Relaxed structures from a DFT study of the etch step *OH + *OH → *O + H2O(g) (H2O forming from OH and a neighbouring OH; once the site has reacted with 2 HCl) on bare NiO(100)

They can include metastable forms and reference structures, such as a clean host or a free molecule. Learned potentials proposed many of the starting structures, and made any amorphous part.

A slab (48 Ni and 48 O atoms), relaxed in r2SCAN+rVV10 with the first 32 atoms held:
96
Lattice="11.7369 0 0 0 11.7369 0 0 0 20" pbc="T T F"
O 1.479 1.464 6
O 4.413 1.464 6
O 7.348 1.464 6
O 10.282 1.464 6
Ni 0.016 2.931 6.016
Ni 2.951 2.931 6.016
Ni 5.885 2.931 6.016
Ni 8.819 2.931 6.016
O 1.479 4.398 6
O 4.413 4.398 6
O 7.348 4.398 6
O 10.282 4.398 6
Ni 0.016 5.865 6.016
Ni 2.951 5.865 6.016
Ni 5.885 5.865 6.016
Ni 8.819 5.865 6.016
O 1.479 7.332 6
O 4.413 7.332 6
O 7.348 7.332 6
O 10.282 7.332 6
Ni 0.016 8.799 6.016
Ni 2.951 8.799 6.016
Ni 5.885 8.799 6.016
Ni 8.819 8.799 6.016
O 1.479 10.266 6
O 4.413 10.266 6
O 7.348 10.266 6
O 10.282 10.266 6
Ni 0.016 11.733 6.016
Ni 2.951 11.733 6.016
Ni 5.885 11.733 6.016
Ni 8.819 11.733 6.016
Ni 1.464 1.464 8.059
Ni 4.398 1.464 8.058
Ni 7.332 1.464 8.059
Ni 10.267 1.463 8.059
O 2.93 2.93 8.058
O 5.865 2.931 8.06
O 8.8 2.93 8.06
O 11.733 2.932 8.059
Ni 1.464 4.398 8.059
Ni 4.398 4.398 8.059
Ni 7.332 4.398 8.059
Ni 10.266 4.398 8.059
O 2.93 5.864 8.059
O 5.865 5.866 8.059
O 8.801 5.864 8.058
O 11.736 5.865 8.059
Ni 1.463 7.332 8.059
Ni 4.397 7.332 8.059
Ni 7.332 7.331 8.059
Ni 10.265 7.332 8.058
O 2.929 8.8 8.058
O 5.864 8.799 8.059
O 8.798 8.8 8.059
O 11.732 8.798 8.059
Ni 1.463 10.266 8.059
Ni 4.398 10.266 8.058
Ni 7.332 10.266 8.058
Ni 10.267 10.266 8.058
O 2.933 11.734 8.058
O 5.866 11.733 8.058
O 8.8 11.733 8.058
O 11.735 11.732 8.058
O 1.448 1.463 10.117
O 4.382 1.462 10.117
O 7.316 1.461 10.118
O 10.251 1.463 10.117
Ni 2.911 2.931 10.102
Ni 5.845 2.931 10.102
Ni 8.779 2.93 10.101
Ni 11.714 2.93 10.102
O 1.448 4.397 10.118
O 4.381 4.398 10.118
O 7.317 4.398 10.119
O 10.252 4.398 10.118
Ni 2.911 5.865 10.102
Ni 5.845 5.865 10.102
Ni 8.779 5.864 10.102
Ni 11.713 5.865 10.102
O 1.448 7.332 10.118
O 4.382 7.333 10.117
O 7.317 7.332 10.117
O 10.25 7.332 10.117
Ni 2.911 8.799 10.102
Ni 5.845 8.799 10.102
Ni 8.78 8.798 10.102
Ni 11.713 8.799 10.102
O 1.448 10.266 10.118
O 4.383 10.267 10.117
O 7.316 10.267 10.117
O 10.249 10.266 10.117
Ni 2.911 11.733 10.102
Ni 5.845 11.733 10.103
Ni 8.78 11.733 10.102
Ni 11.714 11.733 10.102

A slab (1 Cl, 1 H, 48 Ni and 48 O atoms), relaxed in r2SCAN+rVV10 with the first 32 atoms held:
98
Lattice="11.7369 0 0 0 11.7369 0 0 0 20" pbc="T T F"
O 1.479 1.464 6
O 4.413 1.464 6
O 7.348 1.464 6
O 10.282 1.464 6
Ni 0.016 2.931 6.016
Ni 2.951 2.931 6.016
Ni 5.885 2.931 6.016
Ni 8.819 2.931 6.016
O 1.479 4.398 6
O 4.413 4.398 6
O 7.348 4.398 6
O 10.282 4.398 6
Ni 0.016 5.865 6.016
Ni 2.951 5.865 6.016
Ni 5.885 5.865 6.016
Ni 8.819 5.865 6.016
O 1.479 7.332 6
O 4.413 7.332 6
O 7.348 7.332 6
O 10.282 7.332 6
Ni 0.016 8.799 6.016
Ni 2.951 8.799 6.016
Ni 5.885 8.799 6.016
Ni 8.819 8.799 6.016
O 1.479 10.266 6
O 4.413 10.266 6
O 7.348 10.266 6
O 10.282 10.266 6
Ni 0.016 11.733 6.016
Ni 2.951 11.733 6.016
Ni 5.885 11.733 6.016
Ni 8.819 11.733 6.016
Ni 1.446 1.451 8.035
O 0.006 0.008 8.089
O 2.919 0.022 8.073
Ni 4.403 1.466 8.065
Ni 7.336 1.464 8.056
Ni 10.267 1.458 8.055
O 0.022 2.918 8.071
O 2.912 2.91 8.079
O 5.864 2.934 8.058
O 8.799 2.939 8.051
Ni 1.468 4.4 8.065
Ni 4.403 4.401 8.053
Ni 7.335 4.4 8.058
Ni 10.267 4.4 8.053
O -0.001 5.862 8.056
O 2.936 5.862 8.058
O 5.867 5.864 8.056
O 8.802 5.865 8.056
Ni 1.466 7.334 8.056
Ni 4.403 7.332 8.058
Ni 7.335 7.332 8.055
Ni 10.269 7.333 8.058
O 2.94 8.797 8.051
O 5.867 8.8 8.055
O 8.796 8.794 8.051
O 11.735 8.794 8.057
Ni 1.46 10.268 8.06
Ni 4.402 10.265 8.052
Ni 7.336 10.266 8.058
Ni 10.269 10.266 8.055
O 5.863 11.734 8.056
O 8.795 11.732 8.056
O 4.404 1.463 10.124
O 7.325 1.462 10.111
O 10.24 1.495 10.07
Ni 5.872 2.931 10.103
Ni 8.781 2.931 10.098
Ni 2.99 2.999 10.128
Ni 11.667 2.981 10.105
O 1.452 4.409 10.122
O 4.406 4.417 10.112
O 7.323 4.402 10.117
O 10.249 4.415 10.106
Ni 2.917 5.885 10.102
Ni 5.86 5.874 10.103
Ni 8.782 5.871 10.101
Ni 11.72 5.881 10.102
O 1.452 7.335 10.112
O 4.392 7.334 10.116
O 7.32 7.331 10.113
O 10.255 7.328 10.114
Ni 2.916 8.794 10.097
Ni 5.857 8.798 10.101
Ni 8.779 8.794 10.101
Ni 11.719 8.802 10.106
O 10.219 10.226 10.083
O 1.485 10.254 10.076
O 4.403 10.259 10.105
O 7.319 10.267 10.114
Ni 2.972 11.685 10.111
Ni 5.869 11.734 10.102
Ni 8.792 11.734 10.106
O 1.555 1.561 10.321
Ni 11.644 11.66 10.252
H 1.314 1.325 11.266
Cl 0.21 0.233 12.508

A slab (1 Cl, 1 H, 48 Ni and 48 O atoms), relaxed in r2SCAN+rVV10 with the first 32 atoms held:
98
Lattice="11.7369 0 0 0 11.7369 0 0 0 20" pbc="T T F"
O 1.479 1.464 6
O 4.413 1.464 6
O 7.348 1.464 6
O 10.282 1.464 6
Ni 0.016 2.931 6.016
Ni 2.951 2.931 6.016
Ni 5.885 2.931 6.016
Ni 8.819 2.931 6.016
O 1.479 4.398 6
O 4.413 4.398 6
O 7.348 4.398 6
O 10.282 4.398 6
Ni 0.016 5.865 6.016
Ni 2.951 5.865 6.016
Ni 5.885 5.865 6.016
Ni 8.819 5.865 6.016
O 1.479 7.332 6
O 4.413 7.332 6
O 7.348 7.332 6
O 10.282 7.332 6
Ni 0.016 8.799 6.016
Ni 2.951 8.799 6.016
Ni 5.885 8.799 6.016
Ni 8.819 8.799 6.016
O 1.479 10.266 6
O 4.413 10.266 6
O 7.348 10.266 6
O 10.282 10.266 6
Ni 0.016 11.733 6.016
Ni 2.951 11.733 6.016
Ni 5.885 11.733 6.016
Ni 8.819 11.733 6.016
Ni 1.472 1.477 8.036
O 0.017 0.016 8.077
O 2.907 0.011 8.073
Ni 4.396 1.469 8.059
Ni 7.329 1.464 8.056
Ni 10.261 1.46 8.062
O 0.007 2.905 8.07
O 2.916 2.92 8.09
O 5.868 2.933 8.058
O 8.802 2.929 8.057
Ni 1.469 4.397 8.059
Ni 4.397 4.398 8.057
Ni 7.331 4.397 8.058
Ni 10.265 4.399 8.053
O 2.932 5.869 8.056
O 5.869 5.869 8.053
O 8.8 5.864 8.055
O 11.725 5.869 8.051
Ni 1.464 7.33 8.057
Ni 4.399 7.329 8.058
Ni 7.333 7.331 8.056
Ni 10.265 7.331 8.058
O 2.931 8.801 8.056
O 5.864 8.798 8.056
O 8.799 8.8 8.055
O 11.731 8.802 8.058
Ni 1.464 10.264 8.066
Ni 4.399 10.264 8.052
Ni 7.331 10.263 8.058
Ni 10.263 10.263 8.055
O 5.866 11.724 8.051
O 8.801 11.731 8.059
O 4.401 1.431 10.075
O 7.316 1.462 10.11
O 10.236 1.464 10.118
Ni 5.845 2.928 10.108
Ni 8.765 2.93 10.103
Ni 11.665 2.978 10.105
O 1.417 4.41 10.074
O 4.421 4.436 10.084
O 7.321 4.396 10.114
O 10.238 4.403 10.105
Ni 2.911 5.861 10.106
Ni 5.854 5.871 10.102
Ni 8.774 5.865 10.101
Ni 11.717 5.869 10.099
O 1.451 7.331 10.112
O 4.386 7.333 10.112
O 7.318 7.334 10.114
O 10.246 7.328 10.115
Ni 2.912 8.782 10.102
Ni 5.848 8.793 10.102
Ni 8.772 8.789 10.103
Ni 11.714 8.778 10.104
O 4.388 10.249 10.104
O 10.233 10.245 10.111
O 1.449 10.253 10.123
O 7.315 10.26 10.118
Ni 2.964 11.681 10.112
Ni 5.853 11.731 10.098
Ni 8.76 11.731 10.103
Ni 11.644 11.665 10.122
O 1.351 1.361 10.321
Ni 3.001 3.001 10.254
H 1.586 1.6 11.266
Cl 2.7 2.693 12.508

A slab (2 Cl, 2 H, 48 Ni and 48 O atoms), relaxed in r2SCAN+rVV10 with the first 32 atoms held:
100
Lattice="11.7369 0 0 0 11.7369 0 0 0 20" pbc="T T F"
O 1.479 1.464 6
O 4.413 1.464 6
O 7.348 1.464 6
O 10.282 1.464 6
Ni 0.016 2.931 6.016
Ni 2.951 2.931 6.016
Ni 5.885 2.931 6.016
Ni 8.819 2.931 6.016
O 1.479 4.398 6
O 4.413 4.398 6
O 7.348 4.398 6
O 10.282 4.398 6
Ni 0.016 5.865 6.016
Ni 2.951 5.865 6.016
Ni 5.885 5.865 6.016
Ni 8.819 5.865 6.016
O 1.479 7.332 6
O 4.413 7.332 6
O 7.348 7.332 6
O 10.282 7.332 6
Ni 0.016 8.799 6.016
Ni 2.951 8.799 6.016
Ni 5.885 8.799 6.016
Ni 8.819 8.799 6.016
O 1.479 10.266 6
O 4.413 10.266 6
O 7.348 10.266 6
O 10.282 10.266 6
Ni 0.016 11.733 6.016
Ni 2.951 11.733 6.016
Ni 5.885 11.733 6.016
Ni 8.819 11.733 6.016
Ni 10.246 1.449 8.041
Ni 1.473 1.478 8.044
Ni 1.475 4.402 8.049
O 5.871 5.868 8.049
O 11.728 5.867 8.049
O 0.003 8.799 8.049
O 5.862 8.794 8.048
O 5.861 11.725 8.05
O 0.002 0.037 8.095
O 2.905 0.011 8.069
O 8.809 0.006 8.09
Ni 4.399 1.469 8.058
Ni 7.329 1.459 8.054
O 2.914 2.921 8.089
O 5.867 2.941 8.051
O 8.826 2.918 8.068
O 11.725 2.888 8.094
Ni 4.399 4.4 8.056
Ni 7.331 4.4 8.053
Ni 10.269 4.402 8.059
O 2.935 5.871 8.052
O 8.802 5.861 8.053
Ni 1.469 7.331 8.055
Ni 4.402 7.331 8.055
Ni 7.334 7.332 8.055
Ni 10.266 7.334 8.055
O 2.932 8.802 8.052
O 8.798 8.793 8.052
Ni 1.466 10.262 8.058
Ni 4.403 10.263 8.052
Ni 7.333 10.264 8.054
Ni 10.257 10.263 8.053
O 4.404 1.433 10.075
O 7.305 1.493 10.069
Ni 5.844 2.929 10.103
Ni 8.722 2.982 10.104
Ni 0.007 3.061 10.136
O 1.439 4.44 10.059
O 4.426 4.442 10.085
O 7.316 4.415 10.103
O 10.241 4.424 10.112
Ni 2.926 5.872 10.107
Ni 5.855 5.877 10.1
Ni 8.778 5.883 10.102
Ni 11.72 5.894 10.097
O 1.459 7.331 10.111
O 4.386 7.333 10.111
O 7.321 7.331 10.111
O 10.247 7.332 10.111
Ni 2.922 8.78 10.101
Ni 5.846 8.787 10.1
Ni 8.775 8.792 10.106
Ni 11.717 8.769 10.096
O 1.467 10.239 10.11
O 4.392 10.249 10.102
O 7.282 10.221 10.083
O 10.269 10.224 10.065
Ni 11.699 11.604 10.136
Ni 2.982 11.68 10.11
Ni 5.862 11.734 10.102
Ni 8.696 11.658 10.25
O 1.374 1.33 10.32
O 10.338 1.594 10.317
Ni 3.017 3.005 10.251
H 10.107 1.341 11.262
H 1.604 1.588 11.264
Cl 9.059 0.196 12.488
Cl 2.648 2.736 12.488

A slab (2 Cl, 2 H, 48 Ni and 48 O atoms), relaxed in r2SCAN+rVV10 with the first 32 atoms held:
100
Lattice="11.7369 0 0 0 11.7369 0 0 0 20" pbc="T T F"
O 1.479 1.464 6
O 4.413 1.464 6
O 7.348 1.464 6
O 10.282 1.464 6
Ni 0.016 2.931 6.016
Ni 2.951 2.931 6.016
Ni 5.885 2.931 6.016
Ni 8.819 2.931 6.016
O 1.479 4.398 6
O 4.413 4.398 6
O 7.348 4.398 6
O 10.282 4.398 6
Ni 0.016 5.865 6.016
Ni 2.951 5.865 6.016
Ni 5.885 5.865 6.016
Ni 8.819 5.865 6.016
O 1.479 7.332 6
O 4.413 7.332 6
O 7.348 7.332 6
O 10.282 7.332 6
Ni 0.016 8.799 6.016
Ni 2.951 8.799 6.016
Ni 5.885 8.799 6.016
Ni 8.819 8.799 6.016
O 1.479 10.266 6
O 4.413 10.266 6
O 7.348 10.266 6
O 10.282 10.266 6
Ni 0.016 11.733 6.016
Ni 2.951 11.733 6.016
Ni 5.885 11.733 6.016
Ni 8.819 11.733 6.016
Ni 1.475 1.474 8.043
Ni 10.245 1.473 8.04
O 5.866 5.873 8.045
O 11.733 5.87 8.043
O 5.865 11.717 8.045
O 2.905 0.006 8.072
O 8.825 0.005 8.071
O 11.733 0.033 8.098
Ni 4.4 1.468 8.056
Ni 7.329 1.468 8.052
O 2.914 2.918 8.084
O 5.864 2.935 8.055
O 8.809 2.918 8.085
O 11.731 2.882 8.09
Ni 1.474 4.399 8.05
Ni 4.4 4.398 8.056
Ni 7.333 4.398 8.054
Ni 10.26 4.397 8.054
O 2.933 5.87 8.053
O 8.8 5.87 8.053
Ni 1.468 7.329 8.055
Ni 4.401 7.33 8.055
Ni 7.334 7.33 8.055
Ni 10.267 7.329 8.056
O 2.931 8.801 8.053
O 5.867 8.799 8.053
O 8.802 8.802 8.053
O 11.735 8.804 8.058
Ni 1.467 10.261 8.06
Ni 4.401 10.261 8.052
Ni 7.331 10.261 8.053
Ni 10.267 10.261 8.061
O 4.406 1.434 10.07
O 7.303 1.434 10.064
Ni 5.855 2.929 10.11
Ni 11.723 3.033 10.119
O 1.437 4.42 10.06
O 4.422 4.438 10.082
O 7.286 4.439 10.08
O 10.272 4.42 10.066
Ni 2.922 5.863 10.106
Ni 5.851 5.877 10.099
Ni 8.778 5.863 10.106
Ni 11.72 5.876 10.093
O 1.458 7.326 10.111
O 4.385 7.335 10.111
O 7.322 7.336 10.11
O 10.249 7.326 10.111
Ni 2.924 8.773 10.103
Ni 5.849 8.786 10.101
Ni 8.776 8.774 10.103
Ni 11.718 8.756 10.103
O 1.472 10.231 10.117
O 4.395 10.244 10.106
O 7.312 10.244 10.106
O 10.236 10.232 10.118
Ni 11.72 11.589 10.148
Ni 2.987 11.681 10.112
Ni 5.851 11.732 10.094
Ni 8.715 11.682 10.105
Ni 3.018 3 10.249
Ni 8.696 3 10.247
O 1.376 1.352 10.317
O 10.334 1.356 10.315
H 1.62 1.604 11.262
H 10.09 1.602 11.261
Cl 2.691 2.695 12.49
Cl 9.013 2.693 12.491

A slab (2 Cl, 2 H, 48 Ni and 48 O atoms), relaxed in r2SCAN+rVV10 with the first 32 atoms held:
100
Lattice="11.7369 0 0 0 11.7369 0 0 0 20" pbc="T T F"
O 1.479 1.464 6
O 4.413 1.464 6
O 7.348 1.464 6
O 10.282 1.464 6
Ni 0.016 2.931 6.016
Ni 2.951 2.931 6.016
Ni 5.885 2.931 6.016
Ni 8.819 2.931 6.016
O 1.479 4.398 6
O 4.413 4.398 6
O 7.348 4.398 6
O 10.282 4.398 6
Ni 0.016 5.865 6.016
Ni 2.951 5.865 6.016
Ni 5.885 5.865 6.016
Ni 8.819 5.865 6.016
O 1.479 7.332 6
O 4.413 7.332 6
O 7.348 7.332 6
O 10.282 7.332 6
Ni 0.016 8.799 6.016
Ni 2.951 8.799 6.016
Ni 5.885 8.799 6.016
Ni 8.819 8.799 6.016
O 1.479 10.266 6
O 4.413 10.266 6
O 7.348 10.266 6
O 10.282 10.266 6
Ni 0.016 11.733 6.016
Ni 2.951 11.733 6.016
Ni 5.885 11.733 6.016
Ni 8.819 11.733 6.016
Ni 1.456 1.471 8.045
Ni 10.263 1.47 8.048
O 5.867 2.935 8.05
O 2.939 5.869 8.048
O 8.797 5.87 8.047
O 5.87 8.79 8.047
Ni 1.477 10.277 8.043
Ni 4.402 10.267 8.049
O 8.798 11.724 8.047
O 2.9 0.005 8.107
Ni 4.402 1.462 8.062
Ni 7.334 1.465 8.055
O 0.004 2.913 8.082
O 2.918 2.909 8.071
O 8.794 2.931 8.053
Ni 1.459 4.393 8.057
Ni 4.402 4.398 8.051
Ni 7.337 4.398 8.055
Ni 10.269 4.396 8.052
O 5.866 5.864 8.053
O 11.732 5.874 8.057
Ni 1.464 7.329 8.063
Ni 4.404 7.329 8.051
Ni 7.334 7.328 8.054
Ni 10.266 7.327 8.055
O 0.017 8.825 8.076
O 2.909 8.814 8.073
O 8.803 8.795 8.055
Ni 7.331 10.263 8.054
Ni 10.259 10.262 8.057
O 0.036 11.723 8.089
O 5.868 11.733 8.057
O 10.214 1.437 10.056
O 4.436 1.509 10.093
O 7.324 1.465 10.107
Ni 5.877 2.939 10.102
Ni 8.788 2.933 10.109
Ni 2.971 2.983 10.114
O 1.488 4.41 10.069
O 4.404 4.41 10.101
O 7.32 4.398 10.109
O 10.214 4.436 10.071
Ni 11.721 5.839 10.111
Ni 2.916 5.859 10.097
Ni 5.86 5.861 10.102
Ni 8.771 5.86 10.1
O 1.456 7.325 10.117
O 4.399 7.316 10.103
O 7.318 7.327 10.112
O 10.235 7.312 10.108
Ni 2.971 8.739 10.113
Ni 11.645 8.717 10.124
Ni 5.866 8.788 10.097
Ni 8.76 8.789 10.102
O 4.427 10.213 10.052
O 10.222 10.248 10.109
O 7.318 10.262 10.109
Ni 5.871 11.731 10.107
Ni 8.756 11.733 10.097
Ni 11.591 11.729 10.113
Ni 11.647 3 10.249
O 1.517 1.381 10.296
O 1.324 10.17 10.323
Ni 3.099 11.735 10.273
H 1.344 1.557 11.263
H 1.591 10.386 11.264
Cl 0.123 2.752 12.487
Cl 2.838 11.344 12.513

A slab (2 Cl, 48 Ni and 47 O atoms), relaxed in r2SCAN+rVV10 with the first 32 atoms held:
97
Lattice="11.7369 0 0 0 11.7369 0 0 0 20" pbc="T T F"
O 1.479 1.464 6
O 4.413 1.464 6
O 7.348 1.464 6
O 10.282 1.464 6
Ni 0.016 2.931 6.016
Ni 2.951 2.931 6.016
Ni 5.885 2.931 6.016
Ni 8.819 2.931 6.016
O 1.479 4.398 6
O 4.413 4.398 6
O 7.348 4.398 6
O 10.282 4.398 6
Ni 0.016 5.865 6.016
Ni 2.951 5.865 6.016
Ni 5.885 5.865 6.016
Ni 8.819 5.865 6.016
O 1.479 7.332 6
O 4.413 7.332 6
O 7.348 7.332 6
O 10.282 7.332 6
Ni 0.016 8.799 6.016
Ni 2.951 8.799 6.016
Ni 5.885 8.799 6.016
Ni 8.819 8.799 6.016
O 1.479 10.266 6
O 4.413 10.266 6
O 7.348 10.266 6
O 10.282 10.266 6
Ni 0.016 11.733 6.016
Ni 2.951 11.733 6.016
Ni 5.885 11.733 6.016
Ni 8.819 11.733 6.016
Ni 10.268 1.456 8.024
O 0.011 2.944 8.045
O 8.79 2.947 8.043
Ni 4.406 7.33 8.048
Ni 10.261 7.329 8.046
O 8.795 8.785 8.048
Ni 1.441 10.279 8.017
Ni 10.262 10.282 8.048
Ni 1.442 1.452 8.095
Ni 4.403 1.468 8.051
Ni 7.345 1.459 8.066
O 2.932 2.924 8.06
O 5.864 2.932 8.054
Ni 1.469 4.397 8.053
Ni 4.401 4.393 8.057
Ni 7.332 4.397 8.052
Ni 10.267 4.396 8.054
O 0 5.871 8.053
O 2.939 5.869 8.055
O 5.863 5.865 8.054
O 8.798 5.866 8.051
Ni 1.469 7.328 8.063
Ni 7.332 7.331 8.055
O 0.034 8.812 8.079
O 2.902 8.832 8.099
O 5.859 8.799 8.058
Ni 4.402 10.27 8.069
Ni 7.345 10.275 8.065
O 0.029 11.704 8.083
O 2.902 11.706 8.102
O 5.857 11.734 8.058
O 8.782 11.734 8.069
O 10.239 1.571 9.973
O 10.249 10.188 10.018
Ni 5.889 0 10.104
Ni 2.991 0.093 10.145
O 4.411 1.481 10.1
O 7.313 1.478 10.116
Ni 2.91 2.946 10.107
Ni 5.865 2.935 10.102
Ni 8.774 2.941 10.094
Ni 11.72 2.949 10.089
O 1.455 4.409 10.114
O 4.392 4.397 10.116
O 7.317 4.403 10.112
O 10.251 4.415 10.105
Ni 2.918 5.845 10.097
Ni 11.717 5.845 10.096
Ni 5.861 5.855 10.1
Ni 8.774 5.856 10.096
O 1.462 7.328 10.113
O 4.408 7.31 10.102
O 7.319 7.325 10.115
O 10.237 7.298 10.094
Ni 3.011 8.719 10.135
Ni 11.628 8.711 10.112
Ni 5.877 8.806 10.103
Ni 8.764 8.804 10.095
O 4.392 10.268 10.119
O 7.314 10.261 10.119
O 1.466 1.487 10.152
Ni 8.821 0.009 10.26
Ni 11.441 0.091 10.451
Cl 1.441 10.268 11.14
Cl 10.01 0.084 12.392

A slab (2 Cl, 48 Ni and 47 O atoms), relaxed in r2SCAN+rVV10 with the first 32 atoms held:
97
Lattice="11.7369 0 0 0 11.7369 0 0 0 20" pbc="T T F"
O 1.479 1.464 6
O 4.413 1.464 6
O 7.348 1.464 6
O 10.282 1.464 6
Ni 0.016 2.931 6.016
Ni 2.951 2.931 6.016
Ni 5.885 2.931 6.016
Ni 8.819 2.931 6.016
O 1.479 4.398 6
O 4.413 4.398 6
O 7.348 4.398 6
O 10.282 4.398 6
Ni 0.016 5.865 6.016
Ni 2.951 5.865 6.016
Ni 5.885 5.865 6.016
Ni 8.819 5.865 6.016
O 1.479 7.332 6
O 4.413 7.332 6
O 7.348 7.332 6
O 10.282 7.332 6
Ni 0.016 8.799 6.016
Ni 2.951 8.799 6.016
Ni 5.885 8.799 6.016
Ni 8.819 8.799 6.016
O 1.479 10.266 6
O 4.413 10.266 6
O 7.348 10.266 6
O 10.282 10.266 6
Ni 0.016 11.733 6.016
Ni 2.951 11.733 6.016
Ni 5.885 11.733 6.016
Ni 8.819 11.733 6.016
Ni 4.403 1.472 8.049
Ni 10.269 1.477 8.046
O 2.941 5.875 8.05
O 8.793 5.873 8.047
Ni 4.406 7.325 8.049
Ni 1.457 10.269 8.015
O 8.792 11.726 8.048
Ni 1.456 1.476 8.064
Ni 7.336 1.468 8.057
O 2.942 2.928 8.056
O 5.866 2.932 8.051
O 8.788 2.932 8.051
O 11.729 2.928 8.064
Ni 1.455 4.389 8.055
Ni 4.399 4.396 8.058
Ni 7.338 4.397 8.054
Ni 10.275 4.39 8.056
O 5.866 5.866 8.054
O 11.732 5.88 8.055
Ni 1.464 7.324 8.068
Ni 7.334 7.329 8.056
Ni 10.262 7.324 8.051
O 0.026 8.829 8.094
O 2.902 8.829 8.1
O 5.863 8.797 8.056
O 8.802 8.797 8.056
Ni 4.405 10.264 8.066
Ni 7.333 10.266 8.053
Ni 10.26 10.271 8.067
O 0.025 11.693 8.101
O 2.913 11.695 8.087
O 5.862 11.732 8.056
O 10.187 1.452 10.044
Ni 5.873 0.002 10.101
Ni 8.765 0.002 10.096
Ni 3.011 0.083 10.129
O 1.5 1.428 10.064
O 4.414 1.486 10.095
O 7.312 1.471 10.11
Ni 5.861 2.941 10.1
Ni 8.801 2.942 10.115
Ni 2.891 2.95 10.113
O 1.481 4.43 10.069
O 4.395 4.395 10.111
O 7.315 4.396 10.107
O 10.217 4.43 10.067
Ni 2.915 5.842 10.096
Ni 5.862 5.849 10.101
Ni 11.716 5.82 10.113
Ni 8.777 5.851 10.098
O 1.452 7.334 10.112
O 4.411 7.31 10.1
O 7.318 7.329 10.116
O 10.234 7.313 10.098
Ni 3.008 8.709 10.14
Ni 11.626 8.713 10.133
Ni 5.873 8.796 10.101
Ni 8.766 8.799 10.1
O 4.399 10.26 10.119
O 7.317 10.264 10.113
O 10.246 10.261 10.112
Ni 11.631 0.128 10.162
Ni 11.72 2.952 10.298
Cl 1.444 10.26 11.153
Cl 11.713 2.846 12.528

A slab (2 Cl, 48 Ni and 47 O atoms), relaxed in r2SCAN+rVV10 with the first 32 atoms held:
97
Lattice="11.7369 0 0 0 11.7369 0 0 0 20" pbc="T T F"
O 1.479 1.464 6
O 4.414 1.464 6
O 7.348 1.464 6
O 10.282 1.464 6
Ni 0.016 2.931 6.016
Ni 2.951 2.931 6.016
Ni 5.885 2.931 6.016
Ni 8.819 2.931 6.016
O 1.479 4.398 6
O 4.414 4.398 6
O 7.348 4.398 6
O 10.282 4.398 6
Ni 0.016 5.865 6.016
Ni 2.951 5.865 6.016
Ni 5.885 5.865 6.016
Ni 8.819 5.865 6.016
O 1.479 7.332 6
O 4.414 7.332 6
O 7.348 7.332 6
O 10.282 7.332 6
Ni 0.016 8.799 6.016
Ni 2.951 8.799 6.016
Ni 5.885 8.799 6.016
Ni 8.819 8.799 6.016
O 1.479 10.266 6
O 4.414 10.266 6
O 7.348 10.266 6
O 10.282 10.266 6
Ni 0.016 11.733 6.016
Ni 2.951 11.733 6.016
Ni 5.885 11.733 6.016
Ni 8.819 11.733 6.016
Ni 4.398 1.45 8.049
Ni 1.472 1.451 8.022
O 5.872 2.945 8.05
Ni 4.406 4.403 8.045
O 2.919 8.782 8.042
O 5.877 8.784 8.044
Ni 4.396 10.274 8.024
O 0.022 0.023 8.099
O 2.89 0.026 8.088
Ni 7.32 1.455 8.067
Ni 10.259 1.459 8.065
O 0.024 2.898 8.096
O 2.891 2.919 8.082
O 8.806 2.931 8.059
Ni 1.461 4.402 8.063
Ni 7.336 4.399 8.056
Ni 10.261 4.4 8.05
O 2.93 5.86 8.053
O 5.87 5.864 8.052
O 8.805 5.864 8.054
O 11.728 5.86 8.057
Ni 1.461 7.333 8.052
Ni 4.402 7.334 8.054
Ni 7.336 7.333 8.052
Ni 10.267 7.336 8.058
O 8.802 8.799 8.055
O 11.732 8.805 8.059
Ni 1.487 10.275 8.091
Ni 7.321 10.271 8.068
Ni 10.263 10.262 8.052
O 5.875 11.734 8.07
O 8.805 11.732 8.059
O 4.395 1.548 10.021
O 4.405 10.154 9.971
O 7.327 1.469 10.12
O 10.249 1.462 10.113
Ni 5.873 2.93 10.097
Ni 8.758 2.925 10.102
Ni 3.011 3.023 10.119
Ni 11.626 3.012 10.129
O 1.443 4.404 10.114
O 4.406 4.435 10.091
O 7.324 4.406 10.116
O 10.233 4.42 10.103
Ni 2.916 5.887 10.096
Ni 5.86 5.875 10.098
Ni 8.774 5.875 10.1
Ni 11.715 5.886 10.101
O 1.449 7.322 10.113
O 4.391 7.316 10.106
O 7.325 7.327 10.113
O 10.249 7.333 10.117
Ni 2.915 8.786 10.086
Ni 5.862 8.785 10.096
Ni 8.77 8.795 10.102
Ni 11.724 8.783 10.108
O 1.437 10.24 10.141
O 10.229 10.248 10.101
O 7.329 10.253 10.119
Ni 11.645 11.635 10.137
Ni 8.749 11.73 10.104
Ni 5.831 11.722 10.264
Ni 3.213 11.643 10.434
Cl 1.46 1.456 11.123
Cl 4.65 11.64 12.389
